Relaxed point defects in Ba3Sc2Zn2As2O5 (I4/mmm)

Each is one defect in a periodic cell, named by the atoms that it adds and removes. Nearby atoms may have rearranged, and its site needn't be the most stable one. Unless it was free, the lattice is the bulk crystal's, which may come from another functional.

As in place of one Zn atom (As37Ba54O90Sc36Zn35, charge +1), relaxed in r2SCAN:
252
Lattice="12.5574 12.5574 0 10.4645 2.0929 14.2506 16.7432 -8.3716 0" pbc="T T T"
O 16.741 -8.366 0.001
O 12.56 -4.188 0.006
O 16.742 -4.192 0.001
O 20.926 -4.186 0.004
Ba 6.28 -2.09 0
Ba 10.463 -2.09 0.001
O 4.181 0 0.004
O 8.372 0 -0.001
O 12.558 0.001 0.001
O 16.744 -0.001 -0.001
Ba 10.463 2.093 0
Ba 14.646 2.091 0.008
Ba 18.836 2.087 0.009
Ba 23.024 2.088 0.003
O 8.373 4.186 -0.001
O 16.749 4.185 0
O 25.114 4.186 0.001
Ba 10.464 6.277 0.001
Ba 14.648 6.281 0.008
Ba 18.836 6.284 0.01
Ba 23.022 6.282 0.003
O 8.373 8.372 -0.001
O 12.557 8.375 0.004
Sc 12.556 -4.183 1.986
Sc 16.743 -4.186 1.975
Sc 20.931 -4.184 1.983
Sc 4.188 -0.002 1.984
Sc 8.372 0.001 1.979
Sc 12.555 0.004 1.98
Sc 16.742 0 1.98
Sc 20.931 0.001 1.974
Sc 25.115 -0.003 1.978
Sc 8.374 4.187 1.979
Sc 12.559 4.187 1.98
Sc 16.744 4.185 1.984
Sc 20.927 4.184 1.981
Sc 25.113 4.183 1.982
Sc 29.301 4.185 1.975
Sc 12.558 8.371 1.984
Sc 16.746 8.368 1.976
Sc 20.929 8.372 1.976
O 8.373 -2.093 2.242
O 12.561 -2.091 2.249
O 20.928 -2.091 2.247
O 6.279 0.001 2.247
O 10.465 0.001 2.246
O 14.65 -0.003 2.25
O 18.837 -0.002 2.246
O 23.023 0 2.243
O 8.373 2.094 2.246
O 12.56 2.095 2.248
O 16.746 2.091 2.247
O 20.928 2.092 2.244
O 25.118 2.092 2.248
O 6.28 4.187 2.246
O 10.467 4.187 2.246
O 14.652 4.186 2.245
O 18.837 4.185 2.247
O 23.022 4.186 2.242
O 8.374 6.279 2.247
O 12.559 6.28 2.249
O 16.745 6.277 2.246
O 20.929 6.278 2.243
O 14.652 8.375 2.249
O 18.837 8.37 2.242
O 23.023 8.37 2.245
O 16.742 10.462 2.247
O 16.743 -6.279 2.275
O 14.654 -4.188 2.263
O 18.833 -4.187 2.262
O 16.744 -2.096 2.258
O 4.181 2.093 2.256
O 27.211 4.188 2.26
O 25.122 6.278 2.255
O 10.465 8.375 2.251
O 12.559 10.469 2.26
O 14.648 12.56 2.262
Ba 18.846 -6.279 3.948
Ba 27.198 6.278 3.948
Ba 10.459 -2.09 3.956
Ba 14.645 -2.082 3.953
Ba 18.842 -2.082 3.951
Ba 23.028 -2.091 3.957
Ba 6.286 2.094 3.952
Ba 10.467 2.095 3.96
Ba 14.651 2.096 3.96
Ba 18.835 2.095 3.961
Ba 23.016 2.09 3.955
Ba 27.202 2.084 3.952
Ba 10.467 6.275 3.96
Ba 14.652 6.277 3.96
Ba 18.835 6.279 3.961
Ba 23.014 6.277 3.95
Ba 14.657 10.454 3.952
Ba 18.841 10.459 3.955
As 20.952 -4.178 5.635
As 8.374 0.001 5.644
As 12.555 0 5.644
As 16.742 0.015 5.648
As 20.93 -0.001 5.646
As 25.113 -0.001 5.642
As 8.375 4.186 5.648
As 12.56 4.178 5.648
As 16.745 4.194 5.645
As 20.927 4.181 5.645
As 25.092 4.175 5.632
As 12.555 8.356 5.649
As 16.743 8.373 5.645
As 20.927 8.369 5.644
As 25.093 8.38 5.63
As 16.766 12.551 5.631
As 16.745 -4.096 5.702
As 29.301 4.096 5.697
Zn 21.011 -6.281 7.071
Zn 23.042 -4.177 7.129
Zn 18.92 -4.101 7.127
Zn 12.533 -2.068 7.122
Zn 20.947 -2.073 7.128
Zn 25.121 -2.093 7.123
Zn 10.46 0.007 7.124
Zn 14.638 0.021 7.128
Zn 18.84 0.021 7.127
Zn 23.026 0.002 7.122
Zn 27.196 -0.026 7.126
Zn 8.377 2.093 7.125
Zn 12.559 2.097 7.128
Zn 16.747 2.112 7.126
Zn 20.923 2.091 7.126
Zn 25.096 2.072 7.124
Zn 27.128 4.103 7.122
Zn 31.475 4.094 7.125
Zn 10.467 4.183 7.126
Zn 14.655 4.188 7.126
Zn 18.837 4.19 7.124
Zn 22.999 4.174 7.127
Zn 12.552 6.259 7.132
Zn 16.739 6.274 7.129
Zn 20.92 6.277 7.12
Zn 25.023 6.282 7.064
As 29.302 6.278 7.122
Zn 14.658 8.342 7.125
Zn 18.837 8.362 7.123
Zn 23.003 8.383 7.123
Zn 27.124 8.455 7.126
Zn 16.768 10.445 7.12
Zn 20.93 10.466 7.117
Zn 18.859 12.552 7.126
Zn 16.743 -1.999 7.181
Zn 29.301 2.002 7.177
As 27.123 6.276 8.549
As 23.027 -6.278 8.605
As 14.64 -2.072 8.618
As 18.843 -2.07 8.621
As 23.024 -2.089 8.604
As 27.204 -2.097 8.608
As 10.466 2.093 8.605
As 14.654 2.097 8.604
As 18.837 2.098 8.605
As 23.021 2.091 8.605
As 27.199 2.07 8.616
As 31.403 2.067 8.616
As 14.645 6.275 8.608
As 18.833 6.278 8.603
As 23.013 6.279 8.601
As 31.475 6.277 8.552
As 18.84 10.462 8.602
As 23.019 10.468 8.603
Ba 20.939 -4.179 10.3
Ba 25.116 -4.187 10.289
Ba 12.553 0.007 10.294
Ba 16.742 0.007 10.298
Ba 20.931 0.005 10.294
Ba 25.112 -0.007 10.295
Ba 29.299 -0.008 10.299
Ba 12.557 4.183 10.29
Ba 16.74 4.187 10.292
Ba 20.926 4.187 10.29
Ba 25.106 4.18 10.298
Ba 29.299 4.175 10.303
Ba 33.494 4.178 10.297
Ba 16.746 8.364 10.292
Ba 20.927 8.371 10.29
Ba 25.105 8.377 10.299
Ba 29.299 8.38 10.302
Ba 20.93 12.558 10.292
O 25.11 -6.278 12.004
O 23.018 -4.185 12.004
O 27.204 -4.186 12.003
O 16.742 -2.1 11.995
O 20.93 -2.096 12.004
O 25.112 -2.096 12.008
O 29.299 -2.095 12.009
O 14.649 0 12.005
O 18.835 -0.001 12.003
O 23.021 0 12.006
O 27.206 -0.001 12.007
O 31.392 -0.001 12.004
O 12.554 2.094 12.009
O 16.742 2.091 12.007
O 20.929 2.093 12.004
O 25.113 2.094 12.003
O 29.299 2.097 11.996
O 33.488 2.094 12.002
O 14.647 4.185 12.007
O 18.836 4.185 12.001
O 23.025 4.185 12
O 27.208 4.188 11.99
O 31.39 4.188 11.987
O 35.574 4.185 12.001
O 16.743 6.277 12.007
O 20.931 6.278 12.001
O 25.118 6.278 11.992
O 29.299 6.277 11.977
O 33.481 6.278 11.992
O 18.836 8.37 12.003
O 23.024 8.373 12.002
O 27.208 8.368 11.988
O 31.39 8.368 11.987
O 20.928 10.464 12.002
O 25.111 10.461 12.003
O 23.018 12.559 12.007
Sc 18.837 -2.091 12.266
Sc 23.022 -2.091 12.276
Sc 27.206 -2.095 12.269
Sc 10.461 2.095 12.269
Sc 14.649 2.094 12.273
Sc 18.836 2.094 12.27
Sc 23.019 2.092 12.273
Sc 27.205 2.09 12.269
Sc 31.395 2.09 12.265
Sc 14.651 6.277 12.272
Sc 18.838 6.277 12.27
Sc 23.021 6.279 12.269
Sc 27.206 6.278 12.277
Sc 31.393 6.278 12.275
Sc 35.577 6.278 12.27
Sc 18.839 10.461 12.271
Sc 23.018 10.467 12.274
Sc 27.204 10.466 12.266
Ba 25.109 -4.186 14.242
O 18.836 -2.097 14.245
Ba 25.11 0.003 14.248
Ba 29.304 -0.001 14.247
O 31.392 2.096 14.245
Ba 12.563 4.186 14.241
Ba 16.746 4.185 14.246
O 23.027 6.279 14.248
O 31.388 6.277 14.249
Ba 16.746 8.369 14.248
O 27.208 10.46 14.246
Ba 20.926 12.554 14.245
Ba 25.117 12.556 14.246

Zn in place of one Sc atom (As36Ba54O90Sc35Zn37, charge -1), relaxed in r2SCAN:
252
Lattice="12.5574 12.5574 0 10.4645 2.0929 14.2506 16.7432 -8.3716 0" pbc="T T T"
O 12.554 -4.183 0.013
O 20.933 -4.184 0.013
Ba 6.27 -2.092 0.008
Ba 10.468 -2.099 0.01
Ba 14.653 -2.103 0.008
Ba 18.836 -2.103 0.007
Ba 23.021 -2.093 0.011
O 8.374 -0.001 0.007
O 12.555 0.002 0.008
O 16.743 0.001 0.005
O 20.928 0.001 0.008
O 25.114 -0.004 0.013
Ba 6.269 2.092 0.009
Ba 10.464 2.092 0.01
Ba 14.651 2.093 0.007
Ba 18.837 2.092 0.005
Ba 23.031 2.093 0.007
O 8.374 4.183 0.011
O 12.556 4.183 0.007
O 16.744 4.183 0.007
O 20.928 4.186 0.005
O 25.09 4.186 -0.001
Ba 10.465 6.288 0.009
Ba 14.649 6.289 0.007
Ba 18.833 6.283 0.009
Ba 23.031 6.277 0.008
O 12.557 8.345 -0.001
O 16.746 8.37 0.012
O 20.929 8.372 0.01
Ba 14.716 -6.345 0.062
Ba 18.769 -6.346 0.064
Ba 27.27 2.156 0.059
Ba 14.586 10.529 0.06
Zn 29.297 4.175 1.947
Sc 12.565 -4.193 1.994
Sc 16.744 -4.189 1.982
Sc 20.923 -4.193 1.993
Sc 4.183 0 1.982
Sc 8.372 -0.001 1.989
Sc 12.559 -0.002 1.99
Sc 16.744 -0.001 1.987
Sc 20.93 -0.001 1.99
Sc 25.122 0.006 1.994
Sc 8.372 4.186 1.992
Sc 12.558 4.186 1.989
Sc 16.743 4.187 1.988
Sc 20.929 4.186 1.986
Sc 25.118 4.185 1.982
Sc 12.557 8.374 1.982
Sc 16.737 8.379 1.992
Sc 20.93 8.371 1.991
O 16.744 -6.248 2.197
O 27.18 4.185 2.197
O 12.558 10.435 2.198
O 14.679 12.556 2.196
O 14.65 -4.178 2.259
O 18.838 -4.179 2.258
O 8.375 -2.093 2.257
O 12.558 -2.092 2.257
O 16.744 -2.083 2.261
O 20.931 -2.092 2.258
O 6.288 0 2.26
O 10.467 0 2.256
O 14.651 0.003 2.253
O 18.837 0.003 2.254
O 23.022 0 2.257
O 4.193 2.093 2.259
O 8.376 2.093 2.256
O 12.559 2.092 2.256
O 16.744 2.094 2.255
O 20.927 2.093 2.255
O 25.109 2.092 2.259
O 6.28 4.186 2.258
O 10.465 4.183 2.256
O 14.652 4.183 2.254
O 18.835 4.186 2.254
O 23.014 4.186 2.258
O 8.372 6.278 2.259
O 12.559 6.27 2.26
O 16.744 6.278 2.255
O 20.927 6.279 2.256
O 25.11 6.279 2.259
O 10.464 8.365 2.259
O 14.652 8.365 2.257
O 18.837 8.371 2.257
O 23.022 8.372 2.257
O 16.751 10.464 2.259
Ba 18.788 -6.327 3.917
Ba 27.255 2.14 3.92
Ba 27.256 6.23 3.919
Ba 14.604 10.512 3.919
Ba 10.467 -2.095 3.964
Ba 14.653 -2.097 3.964
Ba 18.835 -2.097 3.965
Ba 23.022 -2.093 3.966
Ba 6.275 2.092 3.965
Ba 10.466 2.093 3.966
Ba 14.651 2.093 3.963
Ba 18.836 2.093 3.962
Ba 23.026 2.095 3.964
Ba 10.467 6.283 3.966
Ba 14.649 6.284 3.963
Ba 18.835 6.28 3.963
Ba 23.026 6.276 3.965
Ba 18.832 10.466 3.965
As 20.917 -4.195 5.644
As 8.372 0 5.649
As 20.929 0.001 5.65
As 25.124 0.009 5.642
As 8.371 4.186 5.649
As 16.746 4.187 5.649
As 16.734 8.379 5.644
As 20.928 8.37 5.649
As 25.124 8.362 5.641
As 16.743 -4.196 5.654
As 12.557 -0.002 5.65
As 16.743 0.001 5.653
As 12.56 4.186 5.65
As 20.928 4.184 5.652
As 25.12 4.184 5.655
As 29.302 4.186 5.712
As 12.559 8.38 5.653
As 16.737 12.557 5.653
Zn 20.919 -6.283 7.128
Zn 18.83 -4.195 7.129
Zn 23.014 -4.189 7.121
Zn 12.554 -2.103 7.124
Zn 16.741 -2.098 7.128
Zn 20.93 -2.098 7.12
Zn 25.122 -2.084 7.119
Zn 10.463 -0.002 7.129
Zn 14.647 -0.002 7.131
Zn 18.837 0 7.131
Zn 23.03 0.004 7.121
Zn 27.215 0.012 7.123
Zn 8.369 2.093 7.13
Zn 12.56 2.094 7.129
Zn 16.749 2.097 7.128
Zn 20.927 2.089 7.133
Zn 25.116 2.092 7.129
Zn 10.465 4.188 7.13
Zn 14.656 4.19 7.128
Zn 18.84 4.189 7.128
Zn 23.02 4.184 7.131
Zn 12.557 6.281 7.127
Zn 16.738 6.284 7.124
Zn 20.929 6.28 7.13
Zn 25.123 6.279 7.123
Zn 14.647 8.376 7.129
Zn 18.829 8.373 7.123
Zn 23.028 8.37 7.12
Zn 27.212 8.368 7.125
Zn 16.742 10.467 7.125
Zn 20.929 10.464 7.127
Zn 18.838 12.56 7.125
Zn 29.303 2.092 7.154
Zn 27.203 4.186 7.152
Zn 31.401 4.188 7.153
Zn 29.304 6.278 7.16
As 23.019 -6.278 8.603
As 14.649 -2.093 8.603
As 18.837 -2.093 8.603
As 23.023 -2.091 8.596
As 27.209 -2.089 8.602
As 10.465 2.093 8.603
As 14.653 2.095 8.603
As 18.837 2.095 8.608
As 23.02 2.093 8.607
As 27.2 2.09 8.623
As 31.402 2.088 8.623
As 14.652 6.281 8.604
As 18.834 6.281 8.603
As 23.023 6.28 8.603
As 27.2 6.286 8.623
As 31.4 6.285 8.629
As 18.836 10.464 8.602
As 23.022 10.462 8.602
Ba 20.931 -4.181 10.298
Ba 25.112 -4.182 10.304
Ba 12.56 -0.002 10.305
Ba 16.744 -0.002 10.297
Ba 20.933 -0.004 10.301
Ba 25.111 -0.001 10.297
Ba 29.303 0 10.299
Ba 12.56 4.189 10.306
Ba 16.744 4.188 10.298
Ba 20.929 4.186 10.3
Ba 25.112 4.186 10.3
Ba 29.3 4.186 10.3
Ba 33.488 4.183 10.3
Ba 16.745 8.37 10.307
Ba 20.926 8.37 10.297
Ba 25.115 8.372 10.299
Ba 29.296 8.376 10.304
Ba 20.925 12.554 10.305
O 25.104 -6.279 11.993
O 23.013 -4.185 11.997
O 27.207 -4.176 11.993
O 16.742 -2.093 12.015
O 20.929 -2.092 12.015
O 25.114 -2.084 11.998
O 29.301 -2.084 11.998
O 14.659 0 11.995
O 18.838 -0.001 12.008
O 23.02 -0.001 12.014
O 27.206 0.005 11.999
O 31.394 -0.002 12.015
O 12.567 2.092 11.995
O 16.749 2.092 11.999
O 20.929 2.092 12.007
O 25.112 2.095 12.011
O 29.301 2.095 12.011
O 33.488 2.091 12.015
O 14.66 4.185 11.995
O 18.839 4.186 12.009
O 23.02 4.185 12.009
O 27.206 4.186 12.009
O 31.391 4.185 12.011
O 35.57 4.185 11.999
O 16.743 6.277 12.014
O 20.927 6.276 12.01
O 25.113 6.276 12.013
O 29.299 6.279 12.009
O 33.481 6.279 12.001
O 18.836 8.371 12.013
O 23.02 8.365 12
O 27.206 8.373 12.015
O 31.391 8.373 12.01
O 20.928 10.454 11.997
O 25.114 10.455 11.998
O 23.02 12.547 11.993
Sc 18.836 -2.093 12.28
Sc 23.031 -2.103 12.286
Sc 27.208 -2.094 12.271
Sc 10.464 2.093 12.264
Sc 14.65 2.093 12.271
Sc 18.836 2.092 12.276
Sc 23.021 2.091 12.278
Sc 27.207 2.091 12.273
Sc 31.396 2.09 12.277
Sc 14.641 6.268 12.286
Sc 18.834 6.279 12.281
Sc 23.02 6.279 12.277
Sc 27.207 6.28 12.276
Sc 31.394 6.279 12.273
Sc 35.58 6.279 12.271
Sc 18.845 10.472 12.286
Sc 23.021 10.465 12.271
Sc 27.198 10.474 12.285
O 27.208 -2.066 14.249
O 10.464 2.092 14.204
O 14.678 2.092 14.249
